Relaxed structures: P42/nmc HfO2(100) on P-4m2 AlGaAs2(100) [zincblende (110)]

4 cells of HfO2(100) on 3 of AlGaAs2(100), with [010] along [011]; the film is strained by −2.7% and −4.9% in the plane and +2.9% along its normal. The learned potential PET-MAD placed the film on the substrate, for up to three pairs of terminations. DFT then relaxed up to 6 Å on each side of the interface, with the rest of the substrate held and the rest of the film rigid, and the same atoms of each slab alone.

The interface (18 Al, 36 As, 18 Ga, 44 Hf and 88 O atoms), relaxed in r2SCAN+rVV10:
204
Lattice="3.9959 5.6719 0 -7.9918 5.6719 0 0 0 57.6" pbc="T T F"
As -2.001 4.082 7.011
As 1.995 4.082 7.011
As -2.001 9.754 7.011
Ga -3.999 5.254 7.703
Ga -0.003 5.254 7.703
Ga -3.999 10.925 7.703
Al -1.998 2.846 9.143
Al 1.998 2.847 9.143
Al -1.998 8.518 9.143
As -0.002 1.431 9.26
As -3.998 7.103 9.26
As -0.002 7.103 9.26
As -1.995 4.216 11.215
As 2.001 4.216 11.215
As -1.995 9.888 11.215
Ga -3.992 5.654 11.258
Ga 0.003 5.654 11.258
Ga -3.992 11.325 11.258
As 0 1.421 13.236
Al -1.998 2.836 13.236
Al 1.998 2.836 13.236
As -3.996 7.093 13.236
As 0 7.093 13.236
Al -1.998 8.508 13.236
Ga 0 0 15.234
As -1.998 4.251 15.234
As 1.998 4.251 15.234
Ga -3.996 5.672 15.234
Ga 0 5.672 15.234
As -1.998 9.923 15.234
As 0 1.421 17.232
Al -1.998 2.836 17.232
Al 1.998 2.836 17.232
As -3.996 7.093 17.232
As 0 7.093 17.232
Al -1.998 8.508 17.232
Ga 0 0 19.23
As -1.998 4.251 19.23
As 1.998 4.251 19.23
Ga -3.996 5.672 19.23
Ga 0 5.672 19.23
As -1.998 9.923 19.23
As 0 1.421 21.228
Al -1.998 2.836 21.228
Al 1.998 2.836 21.228
As -3.996 7.093 21.228
As 0 7.093 21.228
Al -1.998 8.508 21.228
Ga 0 0 23.226
As -1.998 4.251 23.226
As 1.998 4.251 23.226
Ga -3.996 5.672 23.226
Ga 0 5.672 23.226
As -1.998 9.923 23.226
As 0.026 1.431 25.244
Al -2.015 2.796 25.201
As -4.003 7.072 25.224
Al -5.978 8.529 25.215
Al -2.009 8.497 25.205
As -0.034 7.053 25.282
As 2.032 4.367 27.135
As -2.058 4.144 27.215
As -5.99 4.251 27.221
Ga -3.981 5.675 27.249
Ga -0.082 5.565 27.289
Ga -7.934 5.745 27.304
Al -2.085 8.091 28.795
Al -2.051 2.607 29.138
Al 2.085 2.959 29.068
As 0.141 1.482 29.338
As -4.121 6.962 29.309
As -0.087 6.871 29.445
O 2.203 4.026 30.457
O -2.315 3.533 30.554
O -2.803 10.4 31.867
O -2.842 6.3 32.019
Hf -6.941 6.702 31.972
Hf -4.783 9.871 32.056
Hf -2.748 4.259 32.208
O 3.047 6.285 32.193
Hf -0.916 6.845 32.181
O -0.684 4.808 32.302
O -5.208 7.82 32.279
O -0.526 8.853 32.352
O 0.305 2.125 33.703
Hf -3.972 7.012 33.687
O 2.082 4.65 33.819
O 0.31 6.5 33.843
O -1.972 3.238 33.882
O -5.985 6.075 33.898
O -3.761 9.163 33.929
Hf -1.697 9.656 33.917
Hf -1.659 1.178 34.028
Hf 0.169 4.095 33.957
O -1.947 7.496 34.019
O -3.785 4.987 34.074
O 3.396 6.069 35.607
O -0.601 4.668 35.694
O -4.582 7.448 35.691
O -0.642 8.92 35.687
O 1.37 3.219 35.842
Hf -2.757 4.057 35.788
Hf -6.648 6.825 35.769
Hf -0.748 6.883 35.778
Hf -4.688 9.633 35.759
O -2.594 10.298 35.846
O 1.416 7.476 35.868
O -2.549 6.035 36.042
O 0.146 1.984 37.624
O -1.884 3.424 37.62
Hf 0.261 4.025 37.619
O -3.85 4.82 37.624
O 2.144 4.82 37.624
O -5.88 6.26 37.62
O 0.114 6.26 37.62
Hf -3.735 6.861 37.619
Hf 2.259 6.861 37.619
O -1.852 7.656 37.624
O -3.882 9.096 37.62
Hf -1.737 9.697 37.619
O 1.394 3.215 39.457
Hf -2.716 4.009 39.452
O -0.57 4.613 39.453
O -2.602 6.051 39.457
O 3.392 6.051 39.457
Hf -6.712 6.845 39.452
Hf -0.718 6.845 39.452
O -4.566 7.449 39.453
O 1.428 7.449 39.453
O -0.604 8.887 39.457
Hf -4.714 9.681 39.452
O -2.568 10.285 39.453
O 0.146 1.984 41.29
O -1.884 3.424 41.286
Hf 0.261 4.025 41.285
O -3.85 4.82 41.29
O 2.144 4.82 41.29
O -5.88 6.26 41.286
O 0.114 6.26 41.286
Hf -3.735 6.861 41.285
Hf 2.259 6.861 41.285
O -1.852 7.656 41.29
O -3.882 9.096 41.286
Hf -1.737 9.697 41.285
O 1.394 3.215 43.123
Hf -2.716 4.009 43.118
O -0.57 4.613 43.119
O -2.602 6.051 43.123
O 3.392 6.051 43.123
Hf -6.712 6.845 43.118
Hf -0.718 6.845 43.118
O -4.566 7.449 43.119
O 1.428 7.449 43.119
O -0.604 8.887 43.123
Hf -4.714 9.681 43.118
O -2.568 10.285 43.119
O 0.146 1.984 44.956
O -1.884 3.424 44.952
Hf 0.261 4.025 44.951
O -3.85 4.82 44.956
O 2.144 4.82 44.956
O -5.88 6.26 44.952
O 0.114 6.26 44.952
Hf -3.735 6.861 44.951
Hf 2.259 6.861 44.951
O -1.852 7.656 44.956
O -3.882 9.096 44.952
Hf -1.737 9.697 44.951
O 1.408 3.213 46.727
Hf -2.744 4.036 46.697
O -2.587 6.048 46.727
O 3.406 6.048 46.727
Hf -6.74 6.872 46.697
Hf -0.746 6.872 46.697
O -0.589 8.884 46.727
Hf -4.742 9.708 46.697
O -0.558 4.614 46.826
O -4.554 7.449 46.826
O 1.44 7.449 46.826
O -2.556 10.286 46.826
O -2.023 3.522 48.633
O -6.019 6.358 48.633
O -0.025 6.358 48.633
O -4.021 9.194 48.633
O -0.012 2.099 48.663
O -4.008 4.935 48.663
O 1.986 4.935 48.663
O -2.01 7.771 48.663
Hf 0.034 4.191 48.866
Hf -3.962 7.027 48.866
Hf 2.031 7.027 48.866
Hf -1.964 9.862 48.866
Hf -2.986 4.209 50.263
Hf -6.982 7.045 50.263
Hf -0.988 7.045 50.263
Hf -4.984 9.881 50.263
O -0.961 4.9 50.509
O -4.956 7.736 50.509
O 1.038 7.736 50.509
O -2.958 10.572 50.509
O 1.075 3.451 50.588
O -2.921 6.287 50.588
O 3.073 6.287 50.588
O -0.923 9.123 50.588

The strained slab of P42/nmc HfO2(100) alone (44 Hf and 88 O atoms), relaxed in r2SCAN+rVV10:
132
Lattice="3.9959 5.6719 0 -7.9918 5.6719 0 0 0 33.6" pbc="T T F"
O 0.752 7.919 7.212
O -3.245 10.755 7.21
O 1.054 3.446 7.684
O -2.942 6.283 7.684
O -1.012 4.916 7.869
O -5.008 7.753 7.868
Hf -2.988 4.101 8.004
Hf -6.984 6.937 8.004
Hf -0.907 7.053 8.006
Hf -4.903 9.889 8.006
O 2.924 6.372 8.079
O -1.072 9.207 8.079
Hf 0.071 4.143 9.355
Hf -3.925 6.979 9.355
O -2.011 3.243 9.599
O -6.007 6.078 9.599
O 0.223 6.414 9.601
O -3.773 9.25 9.601
O 0.234 2.105 9.814
O 2.042 4.674 9.815
O -3.762 4.941 9.814
O -1.954 7.51 9.814
Hf 2.286 6.827 9.903
Hf -1.71 9.663 9.903
O -0.568 4.6 11.409
O -4.564 7.436 11.409
O 3.369 6.057 11.512
O -0.627 8.893 11.512
Hf -2.691 4.039 11.594
Hf -0.748 6.797 11.594
Hf -6.687 6.875 11.594
Hf -4.744 9.633 11.594
O 1.374 7.479 11.671
O -2.622 10.314 11.671
O 1.442 3.171 11.839
O -2.554 6.007 11.839
O 0.144 1.968 13.431
O -1.886 3.408 13.427
Hf 0.259 4.009 13.426
O -3.852 4.804 13.431
O 2.142 4.804 13.431
O -5.882 6.243 13.427
O 0.112 6.243 13.427
Hf -3.737 6.845 13.426
Hf 2.257 6.845 13.426
O -1.854 7.64 13.431
O -3.884 9.079 13.427
Hf -1.739 9.681 13.426
O 1.393 3.199 15.264
Hf -2.718 3.993 15.259
O -0.572 4.597 15.26
O -2.603 6.035 15.264
O 3.391 6.035 15.264
Hf -6.714 6.828 15.259
Hf -0.72 6.828 15.259
O -4.568 7.433 15.26
O 1.426 7.433 15.26
O -0.605 8.871 15.264
Hf -4.716 9.664 15.259
O -2.57 10.269 15.26
O 0.144 1.968 17.097
O -1.886 3.408 17.093
Hf 0.259 4.009 17.092
O -3.852 4.804 17.097
O 2.142 4.804 17.097
O -5.882 6.243 17.093
O 0.112 6.243 17.093
Hf -3.737 6.845 17.092
Hf 2.257 6.845 17.092
O -1.854 7.64 17.097
O -3.884 9.079 17.093
Hf -1.739 9.681 17.092
O 1.393 3.199 18.929
Hf -2.718 3.993 18.925
O -0.572 4.597 18.926
O -2.603 6.035 18.929
O 3.391 6.035 18.929
Hf -6.714 6.828 18.925
Hf -0.72 6.828 18.925
O -4.568 7.433 18.926
O 1.426 7.433 18.926
O -0.605 8.871 18.929
Hf -4.716 9.664 18.925
O -2.57 10.269 18.926
O 0.144 1.968 20.763
O -1.886 3.408 20.759
Hf 0.259 4.009 20.758
O -3.852 4.804 20.763
O 2.142 4.804 20.763
O -5.882 6.243 20.759
O 0.112 6.243 20.759
Hf -3.737 6.845 20.758
Hf 2.257 6.845 20.758
O -1.854 7.64 20.763
O -3.884 9.079 20.759
Hf -1.739 9.681 20.758
O 1.407 3.196 22.534
Hf -2.746 4.02 22.504
O -2.589 6.032 22.534
O 3.404 6.032 22.534
Hf -6.742 6.856 22.504
Hf -0.748 6.856 22.504
O -0.591 8.868 22.534
Hf -4.744 9.692 22.504
O -0.56 4.597 22.633
O -4.556 7.433 22.633
O 1.438 7.433 22.633
O -2.558 10.269 22.633
O -2.025 3.506 24.44
O -6.021 6.342 24.44
O -0.027 6.342 24.44
O -4.023 9.178 24.44
O -0.014 2.083 24.47
O -4.01 4.918 24.47
O 1.984 4.918 24.47
O -2.012 7.754 24.47
Hf 0.032 4.174 24.673
Hf -3.964 7.01 24.673
Hf 2.03 7.01 24.673
Hf -1.966 9.846 24.673
Hf -2.988 4.193 26.07
Hf -6.984 7.029 26.07
Hf -0.99 7.029 26.07
Hf -4.986 9.865 26.07
O -0.962 4.884 26.316
O -4.958 7.72 26.316
O 1.036 7.72 26.316
O -2.96 10.556 26.316
O 1.073 3.435 26.395
O -2.923 6.271 26.395
O 3.071 6.271 26.395
O -0.925 9.106 26.395

The interface (18 Al, 36 As, 18 Ga, 44 Hf and 88 O atoms), relaxed in r2SCAN+rVV10:
204
Lattice="3.9959 5.6719 0 -7.9918 5.6719 0 0 0 57.6" pbc="T T F"
As -0.009 1.241 7.049
As -4.005 6.913 7.049
As -0.009 6.913 7.049
Al -2.007 2.427 7.706
Al -6.002 8.099 7.706
Al -2.006 8.099 7.706
Ga 0 0.022 9.196
Ga -3.996 5.694 9.196
Ga 0 5.694 9.196
As -5.995 4.26 9.288
As -1.999 4.26 9.288
As 1.997 4.26 9.288
As -0.003 1.405 11.263
Al -2 2.828 11.288
As -3.999 7.076 11.263
As -0.003 7.076 11.263
Al -5.996 8.499 11.288
Al -2 8.499 11.288
Ga 0 0 13.274
As -1.998 4.251 13.274
As 1.998 4.251 13.274
Ga -3.996 5.672 13.274
Ga 0 5.672 13.274
As -1.998 9.923 13.274
As 0 1.421 15.272
Al -1.998 2.836 15.272
Al 1.998 2.836 15.272
As -3.996 7.093 15.272
As 0 7.093 15.272
Al -1.998 8.508 15.272
Ga 0 0 17.27
As -1.998 4.251 17.27
As 1.998 4.251 17.27
Ga -3.996 5.672 17.27
Ga 0 5.672 17.27
As -1.998 9.923 17.27
As 0 1.421 19.268
Al -1.998 2.836 19.268
Al 1.998 2.836 19.268
As -3.996 7.093 19.268
As 0 7.093 19.268
Al -1.998 8.508 19.268
Ga 0 0 21.265
As -1.998 4.251 21.265
As 1.998 4.251 21.265
Ga -3.996 5.672 21.265
Ga 0 5.672 21.265
As -1.998 9.923 21.265
As 0 1.421 23.264
Al -1.998 2.836 23.264
Al 1.998 2.836 23.264
As -3.996 7.093 23.264
As 0 7.093 23.264
Al -1.998 8.508 23.264
Ga 0.002 5.641 25.232
Ga -3.979 11.315 25.227
As -5.969 4.235 25.27
As -2.019 4.243 25.262
As 2.011 4.22 25.288
Ga -3.994 5.7 25.293
As 0.004 1.471 27.18
Al -2.017 2.825 27.264
As -3.954 7.077 27.333
As -0.014 7.059 27.251
Al -5.953 8.503 27.338
Al -1.994 8.521 27.302
Ga 0.005 5.189 28.784
Ga -4.021 11.018 28.761
Ga -3.873 5.562 29.296
As -1.98 9.892 29.294
As -1.985 3.966 29.415
As 2.042 4.09 29.471
O -4.036 6.34 30.982
O -3.844 10.312 31.928
O 0.11 3.237 32.05
O 0.13 7.435 31.986
Hf -5.846 5.289 32.067
O 2.135 6.093 32.101
Hf -3.834 8.169 32.08
O -1.909 8.875 32.15
Hf -1.839 2.52 32.239
O -1.892 4.717 32.243
O -5.812 7.381 32.216
Hf 0.178 5.321 32.312
O -4.616 4.723 33.583
Hf 3.208 5.307 33.694
O -2.9 7.221 33.651
Hf -0.844 8.159 33.706
Hf 1.182 2.46 33.783
O -0.747 1.75 33.913
O 1.228 4.542 33.917
O -6.762 5.852 33.91
O -4.672 8.864 33.885
O -2.794 3.048 33.976
Hf -2.719 5.247 34.008
O -0.675 6.055 34.018
O -1.937 8.947 35.473
O -5.95 7.529 35.698
Hf -3.868 8.185 35.73
Hf -1.833 2.44 35.803
O 0.071 3.265 35.807
O -1.929 4.672 35.781
Hf -5.876 5.339 35.754
Hf 0.209 5.329 35.822
O -3.919 6.079 35.762
O 2.088 6.085 35.751
O 0.032 7.552 35.825
O -3.961 10.357 35.802
O -0.703 1.678 37.593
Hf 1.18 2.473 37.588
O -2.669 3.075 37.589
O -4.699 4.514 37.593
O 1.295 4.514 37.593
Hf -2.816 5.309 37.588
Hf 3.178 5.309 37.588
O -6.665 5.91 37.589
O -0.671 5.91 37.589
O -2.701 7.35 37.593
Hf -0.818 8.145 37.588
O -4.667 8.746 37.589
Hf -1.836 2.49 39.421
O 0.047 3.283 39.426
O -1.984 4.721 39.422
Hf -5.832 5.325 39.421
Hf 0.162 5.326 39.421
O -3.949 6.119 39.426
O 2.045 6.119 39.426
O -5.98 7.557 39.422
O 0.014 7.557 39.422
Hf -3.834 8.162 39.421
O -1.951 8.955 39.426
O -3.982 10.393 39.422
O -0.703 1.678 41.259
Hf 1.18 2.473 41.254
O -2.669 3.075 41.255
O -4.699 4.514 41.259
O 1.295 4.514 41.259
Hf -2.816 5.309 41.254
Hf 3.178 5.309 41.254
O -6.665 5.91 41.255
O -0.671 5.91 41.255
O -2.701 7.35 41.259
Hf -0.818 8.145 41.254
O -4.667 8.746 41.255
Hf -1.836 2.49 43.087
O 0.047 3.283 43.092
O -1.984 4.721 43.088
Hf -5.832 5.325 43.087
Hf 0.162 5.326 43.087
O -3.949 6.119 43.092
O 2.045 6.119 43.092
O -5.98 7.557 43.088
O 0.014 7.557 43.088
Hf -3.834 8.162 43.087
O -1.951 8.955 43.092
O -3.982 10.393 43.088
O -0.703 1.678 44.925
Hf 1.18 2.473 44.92
O -2.669 3.075 44.921
O -4.699 4.514 44.925
O 1.295 4.514 44.925
Hf -2.816 5.309 44.92
Hf 3.178 5.309 44.92
O -6.665 5.91 44.921
O -0.671 5.91 44.921
O -2.701 7.35 44.925
Hf -0.818 8.145 44.92
O -4.667 8.746 44.921
Hf -1.808 2.462 46.666
O 0.033 3.286 46.696
Hf -5.804 5.298 46.666
Hf 0.19 5.298 46.666
O -3.963 6.122 46.696
O 2.031 6.122 46.696
Hf -3.806 8.134 46.666
O -1.965 8.958 46.696
O -1.997 4.721 46.795
O -5.992 7.556 46.795
O 0.001 7.556 46.795
O -3.995 10.392 46.795
O -0.545 1.564 48.632
O -2.529 2.976 48.602
O -4.541 4.399 48.632
O 1.453 4.399 48.632
O -6.525 5.812 48.602
O -0.531 5.812 48.602
O -2.543 7.235 48.632
O -4.527 8.648 48.602
Hf 1.408 2.308 48.836
Hf -2.588 5.144 48.836
Hf 3.406 5.144 48.836
Hf -0.59 7.98 48.836
Hf -1.566 2.289 50.232
Hf -5.562 5.125 50.232
Hf 0.432 5.125 50.232
Hf -3.564 7.961 50.232
O -1.594 4.434 50.478
O -5.59 7.27 50.478
O 0.404 7.27 50.478
O -3.592 10.106 50.478
O 0.366 3.047 50.557
O -3.63 5.883 50.557
O 2.364 5.883 50.557
O -1.632 8.719 50.557
